Relaxed crystal structures

NaCr2O4 (Cmcm), relaxed in r2SCAN:
{"group": "Cmcm", "cell": {"a": 2.873, "b": 9.653, "c": 9.738}, "sites": [["Na", "4c", 0, 0.3871, 0.25], ["Cr", "8f", 0, 0.135, 0.0728], ["O", "4b", 0, 0.5, 0], ["O", "4c", 0, 0.07, 0.25], ["O", "8f", 0, 0.2351, 0.6045]]}

MgCr3O6 (R3), relaxed in r2SCAN:
{"group": "R3", "cell": {"a": 4.968, "c": 13.497}, "sites": [["Mg", "3a", 0, 0, 0.855], ["Cr", "3a", 0, 0, 0.1449], ["Cr", "3a", 0, 0, 0.3427], ["Cr", "3a", 0, 0, 0.6506], ["O", "9b", 0.2868, -0.0193, 0.2453], ["O", "9b", 0.6808, -0.0065, 0.7414]]}

CdCr3O6 (R3), relaxed in r2SCAN:
{"group": "R3", "cell": {"a": 5.111, "c": 13.614}, "sites": [["Cd", "3a", 0, 0, 0.858], ["Cr", "3a", 0, 0, 0.1251], ["Cr", "3a", 0, 0, 0.3261], ["Cr", "3a", 0, 0, 0.6387], ["O", "9b", 0.249, -0.0603, 0.2295], ["O", "9b", 0.6669, -0.0152, 0.7201]]}

LiCr2O4 (Pmc21), relaxed in r2SCAN:
{"group": "Pmc2_1", "cell": {"a": 2.916, "b": 4.875, "c": 9.315}, "sites": [["Li", "2b", 0.5, 0.1819, 0.055], ["Cr", "2a", 0, 0.7367, 0.1686], ["Cr", "2b", 0.5, 0.7503, 0.8852], ["O", "2a", 0, 0.4557, 0.3072], ["O", "2b", 0.5, 0.0349, 0.7386], ["O", "2a", 0, 0.9491, 0.9874], ["O", "2b", 0.5, 0.553, 0.067]]}

LiCr2O4 (P21/c), relaxed in r2SCAN:
{"group": "P2_1/c", "cell": {"a": 5.712, "b": 4.707, "c": 5.419, "beta": 122.43}, "sites": [["Li", "2a", 0, 0, 0], ["Cr", "4e", 0.2651, 0.0089, 0.5365], ["O", "4e", 0.8959, 0.3257, 0.7689], ["O", "4e", 0.3878, 0.3228, 0.79]]}

LiCr2O4 (Imma), relaxed in r2SCAN:
{"group": "Imma", "cell": {"a": 5.801, "b": 6.405, "c": 6.612}, "sites": [["Li", "4a", 0, 0, 0], ["Cr", "4c", 0.25, 0.25, 0.25], ["Cr", "4e", 0, 0.25, 0.7178], ["O", "8h", 0, 0.0528, 0.2702], ["O", "8i", 0.2283, 0.25, 0.949]]}

CuCr2O4 (P21/c), relaxed in PBE+U:
{"group": "P2_1/n", "cell": {"a": 3.021, "b": 9.306, "c": 5.048, "beta": 92.38}, "sites": [["Cu", "2a", 0, 0, 0], ["Cr", "4e", 0.2737, 0.1426, 0.5315], ["O", "4e", 0.2427, 0.9405, 0.6778], ["O", "4e", 0.295, 0.3166, 0.2936]]}

LiCr2O4 (C2/m), relaxed in PBE+U:
{"group": "I2/m", "cell": {"a": 5.083, "b": 2.941, "c": 10.171, "beta": 107.09}, "sites": [["Li", "2a", 0, 0, 0], ["Cr", "4i", 0.4966, 0, 0.2417], ["O", "4i", 0.2442, 0, 0.3582], ["O", "4i", 0.7882, 0, 0.1527]]}

LiCr2O4 (P21/c), relaxed in PBE+U:
{"group": "P2_1/n", "cell": {"a": 2.955, "b": 9.396, "c": 4.945, "beta": 93.63}, "sites": [["Li", "2a", 0, 0, 0], ["Cr", "4e", 0.2554, 0.1419, 0.5114], ["O", "4e", 0.2743, 0.9536, 0.6905], ["O", "4e", 0.274, 0.2919, 0.2387]]}

LiCr2O4 (P21/c), relaxed in r2SCAN:
{"group": "P2_1/n", "cell": {"a": 2.91, "b": 9.269, "c": 4.876, "beta": 94.24}, "sites": [["Li", "2a", 0, 0, 0], ["Cr", "4e", 0.2562, 0.1419, 0.5155], ["O", "4e", 0.2785, 0.9523, 0.69], ["O", "4e", 0.2777, 0.2939, 0.2466]]}
